Relaxed structures from a DFT study of these cases:
- HfCl4 adsorbed on a full inhibitor layer of ethanol (bound by EtOH → C2H5O* + ½ H2; 5.7 per nm²) on bare Ru(0001)
- the reaction [C2H5O]* + HfCl4 → Cl* + [C2H5O]HfCl3 at a full inhibitor layer of ethanol (bound by EtOH → C2H5O* + ½ H2; 5.7 per nm²) on bare Ru(0001)
- the reaction HfCl4 → HfCl4* (between the inhibitors) at a full inhibitor layer of ethanol (bound by EtOH → C2H5O* + ½ H2; 5.7 per nm²) on bare Ru(0001)
- the reaction HfCl4 → HfCl3* + Cl* at a full inhibitor layer of ethanol (bound by EtOH → C2H5O* + ½ H2; 5.7 per nm²) on bare Ru(0001)
- HfCl4 adsorbed on a full inhibitor layer of ethanol (bound by EtOH → C2H5O* + ½ H2; 5.7 per nm²), less one molecule per cell, on bare Ru(0001)
- the reaction [C2H5O]* + HfCl4 → Cl* + [C2H5O]HfCl3* at a full inhibitor layer of ethanol (bound by EtOH → C2H5O* + ½ H2; 5.7 per nm²), less one molecule per cell, on bare Ru(0001)
- the reaction HfCl4 → HfCl3* + Cl* at a full inhibitor layer of ethanol (bound by EtOH → C2H5O* + ½ H2; 5.7 per nm²), less one molecule per cell, on bare Ru(0001)

They can include metastable forms and reference structures, such as a clean host or a free molecule. Learned potentials proposed many of the starting structures, and made any amorphous part.

A slab (C18H45O9Ru100), relaxed in r2SCAN+rVV10 with the first 50 atoms held:
172
Lattice="13.485 0 0 -6.7425 11.6784 0 0 0 25" pbc="T T F"
Ru 0 1.557 6
Ru 2.697 1.557 6
Ru 5.394 1.557 6
Ru 8.091 1.557 6
Ru 10.788 1.557 6
Ru -1.349 3.893 6
Ru 1.348 3.893 6
Ru 4.045 3.893 6
Ru 6.742 3.893 6
Ru 9.439 3.893 6
Ru -2.697 6.229 6
Ru 0 6.229 6
Ru 2.697 6.229 6
Ru 5.394 6.229 6
Ru 8.091 6.229 6
Ru -4.046 8.564 6
Ru -1.349 8.564 6
Ru 1.348 8.564 6
Ru 4.045 8.564 6
Ru 6.742 8.564 6
Ru -5.394 10.9 6
Ru -2.697 10.9 6
Ru 0 10.9 6
Ru 2.697 10.9 6
Ru 5.394 10.9 6
Ru 1.348 0.779 8.126
Ru 4.045 0.779 8.126
Ru 6.742 0.779 8.126
Ru 9.439 0.779 8.126
Ru 12.136 0.779 8.126
Ru 0 3.114 8.126
Ru 2.697 3.114 8.126
Ru 5.394 3.114 8.126
Ru 8.091 3.114 8.126
Ru 10.788 3.114 8.126
Ru -1.349 5.45 8.126
Ru 1.348 5.45 8.126
Ru 4.045 5.45 8.126
Ru 6.742 5.45 8.126
Ru 9.439 5.45 8.126
Ru -2.697 7.786 8.126
Ru 0 7.786 8.126
Ru 2.697 7.786 8.126
Ru 5.394 7.786 8.126
Ru 8.091 7.786 8.126
Ru -4.046 10.121 8.126
Ru -1.349 10.121 8.126
Ru 1.348 10.121 8.126
Ru 4.045 10.121 8.126
Ru 6.742 10.121 8.126
Ru 2.688 1.554 10.235
Ru 8.099 1.557 10.243
Ru 10.801 1.563 10.248
Ru -1.368 3.88 10.246
Ru 1.349 3.893 10.24
Ru 4.046 3.898 10.211
Ru 6.753 3.895 10.247
Ru 0.009 6.247 10.246
Ru -1.355 8.57 10.221
Ru 6.751 8.567 10.226
Ru 0 1.545 10.296
Ru 5.407 1.543 10.263
Ru 9.44 3.902 10.272
Ru -2.712 6.223 10.259
Ru 2.714 6.241 10.27
Ru 5.386 6.227 10.263
Ru 8.101 6.235 10.268
Ru -4.053 8.544 10.264
Ru 1.357 8.558 10.269
Ru 4.04 8.565 10.251
Ru -5.407 10.914 10.265
Ru -2.675 10.901 10.253
Ru -0.012 10.893 10.269
Ru 2.706 10.904 10.252
Ru 5.405 10.9 10.274
Ru 1.422 0.783 12.348
Ru 4.004 0.76 12.305
Ru 6.757 0.785 12.313
Ru 9.438 0.786 12.265
Ru 12.133 0.803 12.321
Ru 0.033 3.142 12.289
Ru 2.726 3.144 12.256
Ru 8.019 3.056 12.316
Ru 5.362 3.154 12.274
Ru -1.264 5.429 12.264
Ru 4.049 5.448 12.33
Ru 6.777 5.429 12.284
Ru 9.468 5.411 12.344
Ru 1.312 5.482 12.305
Ru -2.69 7.794 12.301
Ru -0.022 7.822 12.308
Ru 2.715 7.763 12.302
Ru 5.406 7.779 12.296
Ru 8.079 7.776 12.334
Ru -4.047 10.114 12.261
Ru -1.353 10.098 12.328
Ru 1.379 10.111 12.299
Ru 4.016 10.103 12.334
Ru 6.749 10.102 12.319
Ru 10.782 3.138 12.501
O 4.009 3.851 13.824
O 6.679 8.493 13.832
O 0.01 4.876 13.912
O -1.491 8.559 13.862
O 2.794 0.965 14.021
O 7.606 1.717 14.008
O 11.257 1.702 14.001
O 10.238 4.509 14.076
O 3.956 9.979 14.316
H 1.87 10.014 14.422
H 8.326 4.265 14.823
H -3.983 10.717 14.782
H -0.408 2.095 14.905
H 5.795 1.518 14.969
H -0.119 6.603 15
C 2.804 10.36 14.979
H 2.712 11.457 15.031
C 2.875 0.085 15.122
C 9.368 4.112 15.136
C 6.785 1.955 15.153
C 12.012 2.039 15.17
C 3.837 3.804 15.239
C -0.268 5.527 15.151
C 6.54 8.221 15.231
H 6.646 3.036 15.273
H 9.499 3.039 15.309
H 6.272 7.165 15.329
C -1.797 8.647 15.254
H 2.764 3.764 15.433
H -1.325 5.355 15.373
H -2.744 9.183 15.356
H 11.705 3.035 15.504
H 4.046 5.928 15.472
H 8.644 7.947 15.487
H -0.531 10.345 15.529
H 3.88 0.167 15.562
H 4.273 2.869 15.603
H -1.947 7.631 15.635
H 5.707 8.83 15.593
H 0.819 0.26 15.689
H 5.55 5.023 15.681
H 11.994 0.003 15.849
C 4.476 5.009 15.884
C 7.832 8.515 15.949
H 0.25 8.797 15.878
H -5.413 9.574 15.883
C -0.681 9.357 15.974
C 1.803 0.433 16.129
H 1.649 5.346 16.115
C 11.775 0.999 16.242
H 9.593 5.983 16.172
H 7.528 0.278 16.28
C 0.614 5.041 16.276
H 2.767 8.649 16.287
C 7.391 1.352 16.402
H 1.878 1.489 16.401
H 0.571 3.953 16.368
C 9.651 4.914 16.388
C 2.783 9.739 16.365
H 10.734 1.013 16.572
H 8.361 1.796 16.632
H 10.64 4.693 16.793
H 3.689 10.03 16.901
H 1.919 10.066 16.946
H 4.322 4.997 16.966
H 7.761 8.238 17.004
H -0.914 9.475 17.035
H -4.847 11.51 17.036
H 12.416 1.192 17.106
H 8.91 4.677 17.156
H 0.275 5.48 17.219
H 6.726 1.519 17.255

A slab (C18Cl4H45HfO9Ru100), relaxed in r2SCAN+rVV10 with the first 50 atoms held:
177
Lattice="13.485 0 0 -6.7425 11.6784 0 0 0 30" pbc="T T F"
Ru 0 1.557 6
Ru 2.697 1.557 6
Ru 5.394 1.557 6
Ru 8.091 1.557 6
Ru 10.788 1.557 6
Ru -1.349 3.893 6
Ru 1.348 3.893 6
Ru 4.045 3.893 6
Ru 6.742 3.893 6
Ru 9.439 3.893 6
Ru -2.697 6.229 6
Ru 0 6.229 6
Ru 2.697 6.229 6
Ru 5.394 6.229 6
Ru 8.091 6.229 6
Ru -4.046 8.564 6
Ru -1.349 8.564 6
Ru 1.348 8.564 6
Ru 4.045 8.564 6
Ru 6.742 8.564 6
Ru -5.394 10.9 6
Ru -2.697 10.9 6
Ru 0 10.9 6
Ru 2.697 10.9 6
Ru 5.394 10.9 6
Ru 1.348 0.779 8.126
Ru 4.045 0.779 8.126
Ru 6.742 0.779 8.126
Ru 9.439 0.779 8.126
Ru 12.136 0.779 8.126
Ru 0 3.114 8.126
Ru 2.697 3.114 8.126
Ru 5.394 3.114 8.126
Ru 8.091 3.114 8.126
Ru 10.788 3.114 8.126
Ru -1.349 5.45 8.126
Ru 1.348 5.45 8.126
Ru 4.045 5.45 8.126
Ru 6.742 5.45 8.126
Ru 9.439 5.45 8.126
Ru -2.697 7.786 8.126
Ru 0 7.786 8.126
Ru 2.697 7.786 8.126
Ru 5.394 7.786 8.126
Ru 8.091 7.786 8.126
Ru -4.046 10.121 8.126
Ru -1.349 10.121 8.126
Ru 1.348 10.121 8.126
Ru 4.045 10.121 8.126
Ru 6.742 10.121 8.126
Ru 0.012 1.548 10.245
Ru -1.363 3.886 10.237
Ru 4.044 3.901 10.227
Ru 9.425 3.907 10.244
Ru 0.005 6.242 10.237
Ru -1.35 8.565 10.229
Ru -5.377 10.904 10.194
Ru 5.385 10.891 10.25
Ru 2.694 1.547 10.256
Ru 5.394 1.55 10.265
Ru 8.08 1.568 10.252
Ru 10.764 1.566 10.263
Ru 1.343 3.894 10.253
Ru 6.761 3.879 10.302
Ru -2.716 6.223 10.266
Ru 2.705 6.241 10.26
Ru 5.379 6.23 10.259
Ru 8.093 6.226 10.265
Ru -4.046 8.553 10.251
Ru 1.358 8.564 10.261
Ru 4.047 8.57 10.284
Ru 6.735 8.554 10.251
Ru -2.687 10.907 10.276
Ru -0.009 10.905 10.266
Ru 2.7 10.895 10.251
Ru 6.749 10.132 12.222
Ru 1.338 0.736 12.312
Ru 9.419 0.738 12.277
Ru 6.776 0.809 12.317
Ru 12.122 0.794 12.273
Ru -0.03 3.071 12.266
Ru 2.717 3.129 12.26
Ru 5.339 3.142 12.287
Ru -1.264 5.438 12.288
Ru 4.007 5.397 12.305
Ru 9.435 5.44 12.31
Ru 1.295 5.452 12.298
Ru 6.736 5.471 12.299
Ru -2.661 7.788 12.292
Ru -0.038 7.839 12.291
Ru 2.685 7.764 12.327
Ru 5.417 7.762 12.345
Ru 8.135 7.796 12.313
Ru -4.067 10.091 12.279
Ru -1.341 10.094 12.308
Ru 1.37 10.13 12.281
Ru 4.03 0.772 12.355
Ru 10.811 3.1 12.374
Ru 4.042 10.149 12.374
Ru 8.074 3.082 12.489
O -1.332 2.336 13.839
O 3.794 3.879 13.904
O 9.369 4.087 13.889
O -1.441 8.584 13.887
O 0.003 5.01 13.974
O 7.524 1.727 14.051
O 3.899 1.009 14.296
H 6.948 6.127 14.492
O 5.628 7.694 14.528
Cl 2.666 7.204 14.618
Cl -4.95 8.643 14.59
O 4.109 10.224 14.571
Cl 0.745 0.183 14.656
Hf 6.015 9.644 14.727
H 2.12 9.806 14.737
H 5.235 5.724 14.836
H 0.078 6.866 14.838
H 5.657 1.791 14.947
H 2.114 4.256 15.009
C 6.03 6.441 15.049
H -3.406 10.829 14.953
H 2.566 11.5 15.01
C 3.047 3.703 15.13
C -0.272 5.864 15.085
C 6.689 2.073 15.17
C -1.349 2.605 15.239
H 2.823 2.638 15.198
H 7.92 4.545 15.245
H -1.358 5.899 15.175
C 2.859 10.464 15.217
H -1.705 11.256 15.201
C -2.73 11.649 15.226
H 6.697 3.16 15.286
C 8.982 4.299 15.256
H 9.795 6.284 15.282
C -1.581 8.658 15.314
H -1.666 3.642 15.362
H -0.038 10.132 15.442
H 10.245 1.632 15.469
H -2.447 9.279 15.53
H -0.321 2.514 15.6
H -1.81 7.66 15.691
H 9.104 3.351 15.783
C 9.738 5.411 15.938
H 0.51 8.516 15.882
C -0.329 9.21 15.95
H 11.632 0.649 15.971
C 11.219 1.657 15.963
H -2.744 5.11 16.235
H 7.069 0.316 16.361
C 7.183 1.398 16.43
H 4.785 3.72 16.409
C 3.789 4.165 16.36
H 3.878 5.251 16.397
C 0.338 5.442 16.406
H 1.413 5.608 16.422
C 6.326 6.499 16.53
C 3.67 0.446 16.627
H 8.235 1.616 16.624
H 0.134 4.399 16.645
H 2.625 0.755 16.683
H 7.169 7.154 16.747
C 2.914 10.187 16.699
H 9.199 5.705 16.841
H 4.301 1.286 16.921
H 6.548 5.494 16.897
H 3.182 9.145 16.881
H 11.081 1.977 16.999
H -0.514 9.437 17.003
H 5.454 6.873 17.069
Cl 6.344 9.92 17.105
H 1.929 10.372 17.133
H 3.235 3.84 17.245
H -0.103 6.061 17.194
H 3.639 10.825 17.202
H 6.601 1.742 17.289
H -2.921 11.312 17.343

A slab (C18H45O9Ru100), relaxed in r2SCAN+rVV10 with the first 50 atoms held:
172
Lattice="13.485 0 0 -6.7425 11.6784 0 0 0 25" pbc="T T F"
Ru 0 1.557 6
Ru 2.697 1.557 6
Ru 5.394 1.557 6
Ru 8.091 1.557 6
Ru 10.788 1.557 6
Ru -1.349 3.893 6
Ru 1.348 3.893 6
Ru 4.045 3.893 6
Ru 6.742 3.893 6
Ru 9.439 3.893 6
Ru -2.697 6.229 6
Ru 0 6.229 6
Ru 2.697 6.229 6
Ru 5.394 6.229 6
Ru 8.091 6.229 6
Ru -4.046 8.564 6
Ru -1.349 8.564 6
Ru 1.348 8.564 6
Ru 4.045 8.564 6
Ru 6.742 8.564 6
Ru -5.394 10.9 6
Ru -2.697 10.9 6
Ru 0 10.9 6
Ru 2.697 10.9 6
Ru 5.394 10.9 6
Ru 1.348 0.779 8.126
Ru 4.045 0.779 8.126
Ru 6.742 0.779 8.126
Ru 9.439 0.779 8.126
Ru 12.136 0.779 8.126
Ru 0 3.114 8.126
Ru 2.697 3.114 8.126
Ru 5.394 3.114 8.126
Ru 8.091 3.114 8.126
Ru 10.788 3.114 8.126
Ru -1.349 5.45 8.126
Ru 1.348 5.45 8.126
Ru 4.045 5.45 8.126
Ru 6.742 5.45 8.126
Ru 9.439 5.45 8.126
Ru -2.697 7.786 8.126
Ru 0 7.786 8.126
Ru 2.697 7.786 8.126
Ru 5.394 7.786 8.126
Ru 8.091 7.786 8.126
Ru -4.046 10.121 8.126
Ru -1.349 10.121 8.126
Ru 1.348 10.121 8.126
Ru 4.045 10.121 8.126
Ru 6.742 10.121 8.126
Ru 10.793 1.559 10.224
Ru 6.739 3.899 10.235
Ru -0.01 6.224 10.244
Ru 2.715 6.226 10.245
Ru 8.11 6.226 10.231
Ru -4.044 8.562 10.238
Ru -1.345 8.555 10.249
Ru 1.355 8.57 10.244
Ru -2.694 10.923 10.246
Ru 5.401 10.904 10.247
Ru 0.02 1.553 10.255
Ru 2.698 1.556 10.254
Ru 5.405 1.554 10.275
Ru 8.078 1.552 10.259
Ru -1.337 3.898 10.265
Ru 1.351 3.889 10.252
Ru 4.038 3.895 10.263
Ru 9.446 3.904 10.264
Ru -2.695 6.228 10.251
Ru 5.389 6.237 10.252
Ru 4.053 8.561 10.254
Ru 6.736 8.563 10.262
Ru -5.385 10.913 10.271
Ru 0.002 10.901 10.27
Ru 2.693 10.897 10.254
Ru 4.028 0.801 12.307
Ru 9.528 0.791 12.273
Ru 12.109 0.808 12.288
Ru 2.717 3.14 12.289
Ru 5.405 3.123 12.321
Ru 8.048 3.136 12.277
Ru 10.813 3.099 12.287
Ru 0.028 3.152 12.288
Ru -1.351 5.437 12.293
Ru 4.044 5.401 12.3
Ru 1.344 5.467 12.327
Ru 6.731 5.503 12.28
Ru -2.709 7.837 12.296
Ru 0.044 7.751 12.301
Ru 2.666 7.755 12.285
Ru 8.063 7.768 12.284
Ru -4 10.085 12.303
Ru -1.368 10.111 12.277
Ru 4.087 10.063 12.291
Ru 1.334 10.182 12.314
Ru 6.769 10.166 12.286
Ru 1.356 0.79 12.365
Ru 9.457 5.427 12.353
Ru 6.77 0.734 12.478
Ru 5.368 7.829 12.49
O 6.766 2.437 13.84
O 6.817 6.962 13.838
O 10.787 1.313 13.909
O 1.325 6.987 13.881
O -2.89 9.14 13.952
O 4.78 9.215 14.088
O 0.883 11.185 14.104
O 1.324 0.851 14.343
O 9.259 5.417 14.323
H 6.916 10.812 14.606
H 10.19 3.675 14.904
H -2.263 5.097 14.869
H 2.893 9.424 14.897
H -0.048 9.497 14.868
H -4.838 10.65 14.924
H 3.57 7.803 14.967
C -5.68 11.346 15.035
C 10.202 4.755 15.117
H -4.492 8.614 15.133
C 3.816 8.862 15.086
C 0.076 10.564 15.107
H -0.929 11.002 15.085
H 9.881 0.028 15.229
C 10.794 0.631 15.172
H -3.109 7.536 15.222
C -3.397 8.59 15.174
H 4.908 11.629 15.171
C 6.903 2.497 15.256
H 5.901 5.006 15.335
H -0.107 5.213 15.32
C 1.261 6.862 15.298
C 6.843 6.92 15.264
H -0.88 6.809 15.37
H 7.654 1.753 15.538
H 7.302 3.489 15.501
H 4.772 6.34 15.528
H 7.835 6.56 15.541
H 4.832 2.974 15.588
H 2.12 6.26 15.62
H 6.712 7.948 15.616
H 5.195 1.254 15.693
C -0.031 6.222 15.732
H 1.36 7.864 15.732
C 5.774 5.991 15.785
C 5.575 2.25 15.932
H 11.72 2.271 16.215
C 10.874 1.591 16.335
H -3.069 10.419 16.274
H 9.962 2.18 16.429
C -2.884 9.348 16.377
C 4.303 9.124 16.498
H -1.813 9.19 16.508
H 1.697 10.291 16.511
C 0.697 10.727 16.481
C -5.927 11.629 16.506
H -0.042 0.612 16.634
C 9.927 4.995 16.593
H 5.199 8.551 16.732
H 4.52 10.179 16.662
H 7.518 0.099 16.762
H 9.964 6.062 16.828
H -0.084 6.164 16.823
H 1.69 0.44 16.94
H 8.937 4.621 16.868
H 5.846 5.895 16.872
H 5.677 2.336 17.017
H -6.114 10.698 17.049
H 10.671 4.485 17.21
H 3.524 8.823 17.205
H 0.084 10.224 17.233
H 11.011 1.03 17.264
H -3.392 8.998 17.28

A slab (C16ClH40O8Ru100), relaxed in r2SCAN+rVV10 with the first 50 atoms held:
165
Lattice="13.485 0 0 -6.7425 11.6784 0 0 0 30" pbc="T T F"
Ru 0 1.557 6
Ru 2.697 1.557 6
Ru 5.394 1.557 6
Ru 8.091 1.557 6
Ru 10.788 1.557 6
Ru -1.349 3.893 6
Ru 1.348 3.893 6
Ru 4.045 3.893 6
Ru 6.742 3.893 6
Ru 9.439 3.893 6
Ru -2.697 6.229 6
Ru 0 6.229 6
Ru 2.697 6.229 6
Ru 5.394 6.229 6
Ru 8.091 6.229 6
Ru -4.046 8.564 6
Ru -1.349 8.564 6
Ru 1.348 8.564 6
Ru 4.045 8.564 6
Ru 6.742 8.564 6
Ru -5.394 10.9 6
Ru -2.697 10.9 6
Ru 0 10.9 6
Ru 2.697 10.9 6
Ru 5.394 10.9 6
Ru 1.348 0.779 8.126
Ru 4.045 0.779 8.126
Ru 6.742 0.779 8.126
Ru 9.439 0.779 8.126
Ru 12.136 0.779 8.126
Ru 0 3.114 8.126
Ru 2.697 3.114 8.126
Ru 5.394 3.114 8.126
Ru 8.091 3.114 8.126
Ru 10.788 3.114 8.126
Ru -1.349 5.45 8.126
Ru 1.348 5.45 8.126
Ru 4.045 5.45 8.126
Ru 6.742 5.45 8.126
Ru 9.439 5.45 8.126
Ru -2.697 7.786 8.126
Ru 0 7.786 8.126
Ru 2.697 7.786 8.126
Ru 5.394 7.786 8.126
Ru 8.091 7.786 8.126
Ru -4.046 10.121 8.126
Ru -1.349 10.121 8.126
Ru 1.348 10.121 8.126
Ru 4.045 10.121 8.126
Ru 6.742 10.121 8.126
Ru 2.697 1.56 10.228
Ru 10.799 1.567 10.221
Ru 6.741 3.898 10.246
Ru 0.007 6.231 10.229
Ru 5.389 6.224 10.244
Ru 8.11 6.22 10.246
Ru -4.05 8.563 10.236
Ru -1.337 8.559 10.25
Ru 4.036 8.571 10.243
Ru 6.744 8.583 10.236
Ru -2.695 10.915 10.246
Ru 5.39 10.898 10.244
Ru 0.013 1.549 10.259
Ru 8.08 1.548 10.276
Ru 5.407 1.552 10.26
Ru -1.349 3.906 10.266
Ru 1.364 3.9 10.256
Ru 4.044 3.9 10.258
Ru 9.443 3.904 10.277
Ru -2.698 6.222 10.282
Ru 2.704 6.23 10.251
Ru 1.351 8.572 10.267
Ru -5.401 10.904 10.267
Ru 0.007 10.902 10.269
Ru 2.694 10.893 10.273
Ru 1.372 0.78 12.322
Ru 4.009 0.794 12.299
Ru 9.519 0.802 12.281
Ru 12.149 0.802 12.294
Ru 0.013 3.127 12.268
Ru 2.707 3.126 12.321
Ru 5.433 3.124 12.297
Ru 8.053 3.126 12.3
Ru 10.812 3.094 12.307
Ru 4.021 5.431 12.286
Ru -1.313 5.456 12.3
Ru 1.355 5.483 12.323
Ru 6.723 5.502 12.302
Ru 0.033 7.738 12.317
Ru -2.716 7.847 12.29
Ru 2.731 7.804 12.279
Ru 5.409 7.761 12.277
Ru 8.041 7.785 12.289
Ru -4.028 10.071 12.302
Ru -1.373 10.111 12.27
Ru 4.093 10.088 12.339
Ru 1.328 10.156 12.342
Ru 6.745 10.178 12.289
Ru 9.46 5.426 12.375
Ru 6.777 0.742 12.484
O 10.937 1.604 13.84
O 6.709 7.03 13.833
O 6.673 2.374 13.855
O 0.339 6.354 13.946
O -2.948 9.207 13.919
O 0.735 11.183 14.098
Cl 2.73 1.605 14.28
O 4.676 10.122 14.252
O 9.301 5.497 14.354
H -0.603 9.695 14.671
H -2.406 6.374 14.93
C -0.189 10.643 15.049
H -2.446 4.622 15.063
H 4.781 5.803 15.119
H 1.746 7.37 15.059
H -4.179 8.063 15.098
C 11.314 1.725 15.216
C -3.063 5.53 15.196
C 1.037 6.539 15.183
C 6.51 7.082 15.245
H 4.41 7.523 15.183
C -3.467 8.891 15.21
H 3.091 9.165 15.16
H -4.963 10.435 15.234
H 3.033 10.914 15.208
H -1.027 11.34 15.162
C 6.568 2.268 15.275
H -1.422 2.523 15.282
C 3.724 10.063 15.282
H 1.621 5.632 15.379
H 11.789 0.784 15.503
H 5.588 1.835 15.507
H 7.625 4.119 15.509
H 7.345 1.573 15.599
H 9.576 2.898 15.646
C 5.074 6.752 15.579
H 6.76 8.099 15.572
H 5.869 4.248 15.684
H 7.216 6.38 15.697
H -2.628 8.532 15.822
C -4.127 10.088 15.849
C 6.734 3.625 15.905
H -3.421 10.913 15.96
H 9.417 1.18 16.057
C 10.1 2.031 16.055
H -0.562 7.669 16.074
C 0.068 6.808 16.308
H 1.253 9.637 16.305
C 0.481 10.403 16.386
H -0.573 5.942 16.473
C 9.981 5.652 16.647
C 4.391 10.035 16.647
H 4.933 6.675 16.66
H 5.049 9.172 16.74
H 9.41 6.57 16.799
H -4.509 9.819 16.838
H 4.99 10.931 16.815
H 0.939 11.318 16.767
H 9.35 4.81 16.934
H 6.827 3.532 16.991
H 10.389 2.251 17.086
H -0.263 10.064 17.113
H 0.613 7.02 17.231
H -2.64 5.675 17.315
H 3.634 9.977 17.434

A slab (C16Cl4H40HfO8Ru100), relaxed in r2SCAN+rVV10 with the first 50 atoms held:
169
Lattice="13.485 0 0 -6.7425 11.6784 0 0 0 27.5" pbc="T T F"
Ru 0 1.557 6
Ru 2.697 1.557 6
Ru 5.394 1.557 6
Ru 8.091 1.557 6
Ru 10.788 1.557 6
Ru -1.349 3.893 6
Ru 1.348 3.893 6
Ru 4.045 3.893 6
Ru 6.742 3.893 6
Ru 9.439 3.893 6
Ru -2.697 6.229 6
Ru 0 6.229 6
Ru 2.697 6.229 6
Ru 5.394 6.229 6
Ru 8.091 6.229 6
Ru -4.046 8.564 6
Ru -1.349 8.564 6
Ru 1.348 8.564 6
Ru 4.045 8.564 6
Ru 6.742 8.564 6
Ru -5.394 10.9 6
Ru -2.697 10.9 6
Ru 0 10.9 6
Ru 2.697 10.9 6
Ru 5.394 10.9 6
Ru 1.348 0.779 8.126
Ru 4.045 0.779 8.126
Ru 6.742 0.779 8.126
Ru 9.439 0.779 8.126
Ru 12.136 0.779 8.126
Ru 0 3.114 8.126
Ru 2.697 3.114 8.126
Ru 5.394 3.114 8.126
Ru 8.091 3.114 8.126
Ru 10.788 3.114 8.126
Ru -1.349 5.45 8.126
Ru 1.348 5.45 8.126
Ru 4.045 5.45 8.126
Ru 6.742 5.45 8.126
Ru 9.439 5.45 8.126
Ru -2.697 7.786 8.126
Ru 0 7.786 8.126
Ru 2.697 7.786 8.126
Ru 5.394 7.786 8.126
Ru 8.091 7.786 8.126
Ru -4.046 10.121 8.126
Ru -1.349 10.121 8.126
Ru 1.348 10.121 8.126
Ru 4.045 10.121 8.126
Ru 6.742 10.121 8.126
Ru 0.022 1.544 10.247
Ru -1.353 3.905 10.243
Ru 4.053 3.882 10.236
Ru 6.743 3.893 10.244
Ru -2.695 6.211 10.239
Ru 2.699 6.238 10.245
Ru -4.068 8.577 10.199
Ru -1.329 8.57 10.22
Ru 4.039 8.557 10.247
Ru -0.009 10.891 10.246
Ru 2.697 10.9 10.248
Ru 2.696 1.549 10.291
Ru 5.385 1.557 10.279
Ru 8.087 1.563 10.251
Ru 10.782 1.552 10.255
Ru 1.348 3.887 10.251
Ru 9.436 3.89 10.26
Ru -0.007 6.229 10.286
Ru 5.414 6.229 10.265
Ru 8.091 6.23 10.277
Ru 1.349 8.569 10.252
Ru 6.74 8.554 10.253
Ru -5.395 10.909 10.302
Ru -2.692 10.902 10.269
Ru 5.39 10.903 10.254
Ru -2.719 7.774 12.17
Ru 4.065 0.8 12.327
Ru 6.769 0.76 12.295
Ru 9.404 0.751 12.31
Ru 12.128 0.82 12.288
Ru -0.039 3.091 12.279
Ru 8.114 3.096 12.28
Ru 10.806 3.074 12.3
Ru 2.71 3.164 12.311
Ru 5.438 3.167 12.32
Ru 1.389 5.435 12.288
Ru 6.72 5.401 12.333
Ru 9.446 5.421 12.345
Ru 3.998 5.466 12.27
Ru 0.016 7.817 12.34
Ru 2.684 7.812 12.279
Ru 5.359 7.83 12.31
Ru 8.121 7.795 12.321
Ru -3.999 10.1 12.302
Ru -1.411 10.079 12.336
Ru 4.085 10.074 12.307
Ru 6.72 10.12 12.289
Ru 1.356 10.167 12.301
Ru 1.349 0.785 12.383
Ru -1.324 5.462 12.365
O 12.104 2.315 13.841
O 2.788 4.704 13.863
O 5.091 9.192 13.949
O 1.352 11.625 13.885
O 5.869 4.336 14.022
O -2.347 9.575 14.29
O 1.248 0.89 14.351
H 3.592 0.52 14.501
H 5.41 0.471 14.517
O -1.249 5.572 14.501
H 7.562 3.357 14.728
Cl 9.5 5.164 14.739
Hf -2.369 7.3 14.7
Cl 8.473 8.1 14.679
H 0.08 4.055 14.806
Cl 0.112 8.103 14.778
H 0.754 5.679 14.879
H 3.435 8.425 14.916
H -4.743 10.715 14.859
H 7.002 10.82 14.881
H 10.431 0.729 15.045
C 4.497 0.22 15.072
C 6.563 3.679 15.075
C -5.566 11.393 15.116
C -0.102 5.068 15.175
C 4.432 8.827 15.166
H 12.035 0.058 15.333
C 11.957 2.2 15.261
H 6.003 2.767 15.31
C 3.106 4.789 15.26
H 4.134 5.144 15.335
H 5.453 6.953 15.291
C 1.408 11.287 15.278
H 3.655 2.742 15.421
C -2.28 10.436 15.431
H 0.624 10.552 15.468
H 2.367 10.789 15.45
C 11.354 0.865 15.608
H 11.325 3.03 15.592
H -0.534 2.302 15.704
H 2.45 5.536 15.718
H 1.957 3.026 15.768
H 4.284 9.741 15.753
H 8.661 1.622 15.889
C 2.961 3.434 15.9
C 5.24 7.812 15.932
H 4.484 0.835 15.976
H -1.385 10.176 16.009
H 7.153 5.507 16.051
H -3.142 10.218 16.069
C 7.989 0.811 16.176
H 6.967 1.185 16.15
C 6.694 4.552 16.303
H 6.192 8.228 16.261
C 1.225 0.023 16.601
H 11.133 0.801 16.677
C -0.268 5.082 16.678
H 2.136 0.574 16.845
H 5.719 4.731 16.76
H 4.681 7.47 16.807
H 0.371 0.626 16.913
H 3.191 3.484 16.968
H 7.33 4.054 17.039
H -1.206 4.61 16.974
H 0.556 4.529 17.137
H -0.266 6.099 17.07
Cl -2.642 7.624 17.077
H 8.218 0.524 17.205
H -5.523 10.771 17.174
